Computed properties of LaLi4In (Cmmm)

LaLi4In was built from LaCu4In (Cmmm; itself a constructed crystal) by replacing Cu by Li.

How was it computed?
The DFT code relaxed the cell in r2SCAN, with the DFT code's soft PAW datasets, plane waves to 500 eV, Gaussian smearing of 0.1 eV. A copy was also relaxed with the hybrid HSE06.

Computing times, on virtual CPUs of a shared AMD EPYC server
Method | k-points | One run
r2SCAN | 8×8×9 | 56 s on 1 CPU
r2SCAN+SOC | 8×8×9 | 88 s on 1 CPU
HSE06 | 7×7×7 | 36 s on 4 CPUs
HSE03 | 7×7×7 | 40 s on 4 CPUs
One run is the wall time to compute the 6-atom cell from scratch, at fixed geometry with those k-points, plus any analysis of its bands, orbitals and charges, which differs between methods.

The plasma energy is the unscreened one, from the bands' slopes on the Fermi surface, which was sampled on a fine grid of its own, and not on the k-mesh. It is not the plasmon's energy, which is shifted by transitions between bands. Among metals that have been measured, Drude fits to optical data mostly come within 10% of such values for simple and noble metals. They are up to about 40% lower for transition metals and their compounds, and lower still for strongly correlated ones. The mean over directions is a root mean square. The resistivity is only the part that phonons cause in a perfect, ordered crystal, by the Boltzmann equation with harmonic phonons and no thermal expansion. In tests, half of 74 compounds measured 1.1 to 2 times r2SCAN's value, or 1.2 to 2.1 times PBEsol's, in part from their defects. A quarter measured more, carbides often several times as much, and a few about a third less than was computed. The mean over directions is the inverse of the mean conductivity, and is near a polycrystal's value. HSE06 tends to make a metal's bands too wide and its moments too large, so a GGA is often nearer to measurement.

What does the calculation predict?
Method | Formation energy (eV/atom) | Volume per atom (Å³) | Resistivity from phonons at 300 K (mean over directions), in μΩ cm | Drude plasma energy (mean over directions), in eV
r2SCAN | −0.191 | 22.72 | 45.4 | 3.67
HSE06 | −0.192 | 22.59 | n/a | n/a

It has no band gap in r2SCAN. It has none in HSE06 or HSE03 either.

What is known of its stability?
At 0 K, r2SCAN finds no imaginary vibration in a supercell of 72 atoms, though the machine-learned potential PET-OMAD-S finds it unstable, with imaginary vibration at the zone centre (down to 135i cm⁻¹).

Where are the atoms?
The crystal is orthorhombic (Cmmm). Its primitive cell in JSON:
{"lattice_angstrom": [[2.7715, -5.224, 0.0], [2.7715, 5.224, 0.0], [0.0, 0.0, 4.7081]], "species": ["Li", "Li", "Li", "Li", "In", "La"], "fractional": [[0.0, 0.5, 0.5], [0.5, 0.0, 0.5], [0.6573, 0.3427, 0.0], [0.3427, 0.6573, 0.0], [0.5, 0.5, 0.5], [0.0, 0.0, 0.0]]}